Relaxed structures from a DFT study of SiCl2SiCl3 adsorbed on Si-terminated tetragonal WSi2(112)

They can include metastable forms and reference structures, such as a clean host or a free molecule. Learned potentials proposed many of the starting structures, and made any amorphous part.

A slab (Cl5Si62W24), relaxed in rev-vdW-DF2 with the first 48 atoms held:
91
Lattice="12.8777 0 0 -3.2607 9.6582 0 0 0 27.5" pbc="T T F"
Si 3.079 3.092 6
Si 9.518 3.092 6
Si -0.154 6.311 6
Si 6.285 6.311 6
Si 3.051 9.531 6
Si 9.49 9.531 6
Si 5.51 2.3 6.67
Si 11.949 2.3 6.67
Si 2.276 5.519 6.67
Si 8.715 5.519 6.67
Si -0.957 8.739 6.67
Si 5.482 8.739 6.67
W 1.479 1.485 7.322
W 7.918 1.485 7.322
W 4.685 4.705 7.322
W 11.124 4.705 7.322
W 1.451 7.924 7.322
W 7.89 7.924 7.322
Si 3.887 0.671 7.973
Si 10.326 0.671 7.973
Si 0.654 3.89 7.973
Si 7.093 3.89 7.973
Si 3.86 7.109 7.973
Si 10.299 7.109 7.973
Si 3.085 3.098 8.643
Si 9.524 3.098 8.643
Si -0.148 6.317 8.643
Si 6.29 6.317 8.643
Si 3.057 9.537 8.643
Si 9.496 9.537 8.643
W 5.493 2.283 9.294
W 11.932 2.283 9.294
W 2.26 5.503 9.294
W 8.699 5.503 9.294
W -0.973 8.722 9.294
W 5.465 8.722 9.294
Si 1.462 1.468 9.946
Si 7.901 1.468 9.946
Si 4.668 4.688 9.946
Si 11.107 4.688 9.946
Si 1.435 7.907 9.946
Si 7.874 7.907 9.946
Si 3.893 0.676 10.616
Si 10.332 0.676 10.616
Si 0.66 3.896 10.616
Si 7.099 3.896 10.616
Si 3.866 7.115 10.616
Si 10.304 7.115 10.616
W 3.074 3.09 11.273
W 9.519 3.091 11.277
W -0.148 6.306 11.264
W 6.283 6.311 11.274
W 3.051 9.527 11.273
W 9.485 9.534 11.268
Si 5.498 2.298 11.869
Si 11.941 2.298 11.879
Si 2.267 5.519 11.881
Si 8.713 5.52 11.866
Si -0.955 8.738 11.875
Si 5.478 8.736 11.879
Si 1.461 1.452 12.757
Si 7.905 1.453 12.76
Si 4.667 4.674 12.765
Si 11.107 4.687 12.772
Si 1.435 7.892 12.767
Si 7.882 7.892 12.77
W 3.914 0.701 13.185
W 10.355 0.703 13.188
W 0.677 3.918 13.18
W 7.115 3.918 13.162
W 3.892 7.14 13.181
W 10.329 7.136 13.155
Si 3.081 3.048 13.891
Si 9.502 3.062 13.891
Si -0.156 6.269 13.887
Si 6.301 6.255 13.893
Si 3.058 9.484 13.89
Si 9.495 9.475 13.891
Si -0.745 2.217 14.379
Si 5.722 2.216 14.351
Si 2.47 5.432 14.384
Si 8.892 5.432 14.439
Si -0.821 8.671 14.367
Si 5.678 8.651 14.379
Si 8.891 5.578 16.777
Cl 8.001 2.135 17.331
Cl 5.536 4.414 17.416
Cl 8.282 7.475 17.364
Cl 10.823 5.249 17.465
Si 7.507 4.056 17.918
Cl 7.694 4.181 19.956

A slab (Cl5Si62W24), relaxed in rev-vdW-DF2 with the first 48 atoms held:
91
Lattice="12.8777 0 0 -3.2607 9.6582 0 0 0 27.5" pbc="T T F"
Si 3.079 3.092 6
Si 9.518 3.092 6
Si -0.154 6.311 6
Si 6.285 6.311 6
Si 3.051 9.531 6
Si 9.49 9.531 6
Si 5.51 2.3 6.67
Si 11.949 2.3 6.67
Si 2.276 5.519 6.67
Si 8.715 5.519 6.67
Si -0.957 8.739 6.67
Si 5.482 8.739 6.67
W 1.479 1.485 7.322
W 7.918 1.485 7.322
W 4.685 4.705 7.322
W 11.124 4.705 7.322
W 1.451 7.924 7.322
W 7.89 7.924 7.322
Si 3.887 0.671 7.973
Si 10.326 0.671 7.973
Si 0.654 3.89 7.973
Si 7.093 3.89 7.973
Si 3.86 7.109 7.973
Si 10.299 7.109 7.973
Si 3.085 3.098 8.643
Si 9.524 3.098 8.643
Si -0.148 6.317 8.643
Si 6.29 6.317 8.643
Si 3.057 9.537 8.643
Si 9.496 9.537 8.643
W 5.493 2.283 9.294
W 11.932 2.283 9.294
W 2.26 5.503 9.294
W 8.699 5.503 9.294
W -0.973 8.722 9.294
W 5.465 8.722 9.294
Si 1.462 1.468 9.946
Si 7.901 1.468 9.946
Si 4.668 4.688 9.946
Si 11.107 4.688 9.946
Si 1.435 7.907 9.946
Si 7.874 7.907 9.946
Si 3.893 0.676 10.616
Si 10.332 0.676 10.616
Si 0.66 3.896 10.616
Si 7.099 3.896 10.616
Si 3.866 7.115 10.616
Si 10.304 7.115 10.616
W 3.074 3.09 11.273
W 9.519 3.091 11.277
W -0.148 6.306 11.264
W 6.283 6.311 11.274
W 3.051 9.527 11.273
W 9.485 9.534 11.269
Si 5.498 2.298 11.869
Si 11.941 2.298 11.879
Si 2.267 5.519 11.88
Si 8.713 5.52 11.867
Si -0.956 8.738 11.875
Si 5.478 8.736 11.879
Si 1.461 1.452 12.756
Si 7.906 1.453 12.759
Si 4.667 4.673 12.765
Si 11.108 4.686 12.771
Si 1.436 7.891 12.767
Si 7.882 7.891 12.769
W 3.915 0.701 13.185
W 10.356 0.703 13.188
W 0.677 3.918 13.18
W 7.114 3.918 13.161
W 3.892 7.14 13.181
W 10.329 7.136 13.155
Si 3.081 3.047 13.892
Si 9.502 3.061 13.891
Si -0.155 6.269 13.887
Si 6.302 6.254 13.893
Si 3.058 9.484 13.89
Si 9.495 9.474 13.891
Si 5.725 2.213 14.35
Si -0.741 2.215 14.379
Si 2.474 5.43 14.384
Si 8.896 5.429 14.44
Si 5.682 8.648 14.379
Si -0.818 8.669 14.366
Si 8.877 5.577 16.778
Cl 7.919 2.155 17.35
Cl 5.493 4.477 17.378
Cl 8.295 7.488 17.353
Cl 10.795 5.216 17.49
Si 7.451 4.089 17.912
Cl 7.608 4.229 19.952

A slab (Cl5Si62W24), relaxed in rev-vdW-DF2 with the first 48 atoms held:
91
Lattice="12.8777 0 0 -3.2607 9.6582 0 0 0 27.5" pbc="T T F"
Si 3.079 3.092 6
Si 9.518 3.092 6
Si -0.154 6.311 6
Si 6.285 6.311 6
Si 3.051 9.531 6
Si 9.49 9.531 6
Si 5.51 2.3 6.67
Si 11.949 2.3 6.67
Si 2.276 5.519 6.67
Si 8.715 5.519 6.67
Si -0.957 8.739 6.67
Si 5.482 8.739 6.67
W 1.479 1.485 7.322
W 7.918 1.485 7.322
W 4.685 4.705 7.322
W 11.124 4.705 7.322
W 1.451 7.924 7.322
W 7.89 7.924 7.322
Si 3.887 0.671 7.973
Si 10.326 0.671 7.973
Si 0.654 3.89 7.973
Si 7.093 3.89 7.973
Si 3.86 7.109 7.973
Si 10.299 7.109 7.973
Si 3.085 3.098 8.643
Si 9.524 3.098 8.643
Si -0.148 6.317 8.643
Si 6.29 6.317 8.643
Si 3.057 9.537 8.643
Si 9.496 9.537 8.643
W 5.493 2.283 9.294
W 11.932 2.283 9.294
W 2.26 5.503 9.294
W 8.699 5.503 9.294
W -0.973 8.722 9.294
W 5.465 8.722 9.294
Si 1.462 1.468 9.946
Si 7.901 1.468 9.946
Si 4.668 4.688 9.946
Si 11.107 4.688 9.946
Si 1.435 7.907 9.946
Si 7.874 7.907 9.946
Si 3.893 0.676 10.616
Si 10.332 0.676 10.616
Si 0.66 3.896 10.616
Si 7.099 3.896 10.616
Si 3.866 7.115 10.616
Si 10.304 7.115 10.616
W 3.074 3.089 11.273
W 9.51 3.094 11.283
W -0.15 6.306 11.268
W 6.286 6.295 11.259
W 3.051 9.534 11.273
W 9.486 9.529 11.273
Si 5.509 2.303 11.877
Si 11.941 2.295 11.871
Si 2.268 5.522 11.878
Si -0.955 8.742 11.866
Si 5.477 8.739 11.867
Si 8.694 5.506 11.961
Si 1.461 1.443 12.749
Si 11.133 4.694 12.69
Si 7.904 1.447 12.786
Si 4.662 4.664 12.773
Si 1.438 7.891 12.77
Si 7.889 7.88 12.756
W 3.908 0.705 13.162
W 10.363 0.702 13.178
W 0.675 3.922 13.183
W 3.888 7.141 13.171
W 10.352 7.149 13.161
W 7.092 3.902 13.268
Si 3.075 3.032 13.885
Si 9.527 3.047 13.879
Si -0.147 6.26 13.895
Si 6.274 6.27 13.856
Si 3.053 9.492 13.879
Si 9.492 9.455 13.901
Si -0.748 8.657 14.341
Si -0.678 2.166 14.359
Si 2.519 5.406 14.375
Si 5.726 8.62 14.351
Si 5.64 2.172 14.499
Si 9.218 5.432 14.574
Si 7.555 4.347 15.757
Cl 5.35 2.077 16.593
Cl 6.232 5.522 16.921
Cl 8.704 1.021 17.206
Si 8.715 3.079 17.411
Cl 10.727 3.623 17.405
Cl 7.996 3.505 19.287

A slab (Cl5Si62W24), relaxed in rev-vdW-DF2 with the first 48 atoms held:
91
Lattice="12.8777 0 0 -3.2607 9.6582 0 0 0 27.5" pbc="T T F"
Si 3.079 3.092 6
Si 9.518 3.092 6
Si -0.154 6.311 6
Si 6.285 6.311 6
Si 3.051 9.531 6
Si 9.49 9.531 6
Si 5.51 2.3 6.67
Si 11.949 2.3 6.67
Si 2.276 5.519 6.67
Si 8.715 5.519 6.67
Si -0.957 8.739 6.67
Si 5.482 8.739 6.67
W 1.479 1.485 7.322
W 7.918 1.485 7.322
W 4.685 4.705 7.322
W 11.124 4.705 7.322
W 1.451 7.924 7.322
W 7.89 7.924 7.322
Si 3.887 0.671 7.973
Si 10.326 0.671 7.973
Si 0.654 3.89 7.973
Si 7.093 3.89 7.973
Si 3.86 7.109 7.973
Si 10.299 7.109 7.973
Si 3.085 3.098 8.643
Si 9.524 3.098 8.643
Si -0.148 6.317 8.643
Si 6.29 6.317 8.643
Si 3.057 9.537 8.643
Si 9.496 9.537 8.643
W 5.493 2.283 9.294
W 11.932 2.283 9.294
W 2.26 5.503 9.294
W 8.699 5.503 9.294
W -0.973 8.722 9.294
W 5.465 8.722 9.294
Si 1.462 1.468 9.946
Si 7.901 1.468 9.946
Si 4.668 4.688 9.946
Si 11.107 4.688 9.946
Si 1.435 7.907 9.946
Si 7.874 7.907 9.946
Si 3.893 0.676 10.616
Si 10.332 0.676 10.616
Si 0.66 3.896 10.616
Si 7.099 3.896 10.616
Si 3.866 7.115 10.616
Si 10.304 7.115 10.616
W 3.078 3.09 11.277
W 9.523 3.086 11.264
W -0.155 6.309 11.273
W 6.279 6.313 11.268
W 3.052 9.53 11.272
W 9.486 9.528 11.273
Si 5.507 2.298 11.87
Si 11.939 2.299 11.881
Si 2.271 5.517 11.874
Si 8.717 5.519 11.875
Si -0.968 8.738 11.877
Si 5.475 8.737 11.878
Si 1.464 1.454 12.765
Si 7.902 1.466 12.768
Si 4.681 4.673 12.764
Si 11.108 4.671 12.765
Si 1.438 7.891 12.754
Si 7.873 7.891 12.757
W 3.912 0.699 13.171
W 10.349 0.699 13.18
W 0.685 3.921 13.177
W 7.122 3.916 13.158
W 3.89 7.143 13.181
W 10.326 7.14 13.186
Si 3.097 3.033 13.899
Si 9.517 3.046 13.888
Si -0.149 6.261 13.891
Si 6.289 6.253 13.889
Si 3.034 9.487 13.884
Si 9.494 9.485 13.89
Si -0.725 2.209 14.384
Si 2.486 5.421 14.364
Si 8.863 5.443 14.364
Si -0.727 8.642 14.368
Si 5.674 8.647 14.378
Si 5.727 2.186 14.454
Si 5.842 1.985 16.793
Cl 4.868 5.387 17.338
Cl 5.354 0.07 17.438
Cl 7.784 2.402 17.406
Cl 2.476 3.055 17.487
Si 4.444 3.465 17.965
Cl 4.659 3.368 20.002

A slab (Cl5Si62W24), relaxed in rev-vdW-DF2 with the first 48 atoms held:
91
Lattice="12.8777 0 0 -3.2607 9.6582 0 0 0 27.5" pbc="T T F"
Si 3.079 3.092 6
Si 9.518 3.092 6
Si -0.154 6.311 6
Si 6.285 6.311 6
Si 3.051 9.531 6
Si 9.49 9.531 6
Si 5.51 2.3 6.67
Si 11.949 2.3 6.67
Si 2.276 5.519 6.67
Si 8.715 5.519 6.67
Si -0.957 8.739 6.67
Si 5.482 8.739 6.67
W 1.479 1.485 7.322
W 7.918 1.485 7.322
W 4.685 4.705 7.322
W 11.124 4.705 7.322
W 1.451 7.924 7.322
W 7.89 7.924 7.322
Si 3.887 0.671 7.973
Si 10.326 0.671 7.973
Si 0.654 3.89 7.973
Si 7.093 3.89 7.973
Si 3.86 7.109 7.973
Si 10.299 7.109 7.973
Si 3.085 3.098 8.643
Si 9.524 3.098 8.643
Si -0.148 6.317 8.643
Si 6.29 6.317 8.643
Si 3.057 9.537 8.643
Si 9.496 9.537 8.643
W 5.493 2.283 9.294
W 11.932 2.283 9.294
W 2.26 5.503 9.294
W 8.699 5.503 9.294
W -0.973 8.722 9.294
W 5.465 8.722 9.294
Si 1.462 1.468 9.946
Si 7.901 1.468 9.946
Si 4.668 4.688 9.946
Si 11.107 4.688 9.946
Si 1.435 7.907 9.946
Si 7.874 7.907 9.946
Si 3.893 0.676 10.616
Si 10.332 0.676 10.616
Si 0.66 3.896 10.616
Si 7.099 3.896 10.616
Si 3.866 7.115 10.616
Si 10.304 7.115 10.616
W 3.078 3.09 11.277
W 9.523 3.086 11.264
W -0.155 6.31 11.273
W 6.279 6.313 11.268
W 3.052 9.53 11.272
W 9.486 9.528 11.273
Si 5.507 2.298 11.87
Si 11.939 2.299 11.881
Si 2.271 5.517 11.874
Si 8.717 5.519 11.875
Si -0.968 8.738 11.877
Si 5.475 8.737 11.878
Si 1.464 1.454 12.765
Si 7.902 1.466 12.768
Si 4.68 4.673 12.764
Si 11.108 4.671 12.765
Si 1.438 7.891 12.754
Si 7.873 7.891 12.757
W 3.912 0.699 13.172
W 10.349 0.699 13.18
W 0.685 3.921 13.177
W 7.122 3.916 13.158
W 3.89 7.143 13.181
W 10.326 7.14 13.186
Si 3.097 3.033 13.899
Si 9.517 3.046 13.888
Si -0.149 6.262 13.891
Si 6.289 6.253 13.89
Si 3.035 9.487 13.884
Si 9.493 9.485 13.89
Si -0.724 2.208 14.384
Si 2.486 5.421 14.364
Si 8.864 5.442 14.364
Si -0.728 8.643 14.368
Si 5.675 8.647 14.378
Si 5.728 2.186 14.454
Si 5.841 1.986 16.794
Cl 4.81 5.372 17.343
Cl 5.379 0.063 17.433
Cl 7.774 2.431 17.415
Cl 2.456 3.001 17.476
Si 4.416 3.442 17.964
Cl 4.623 3.344 20
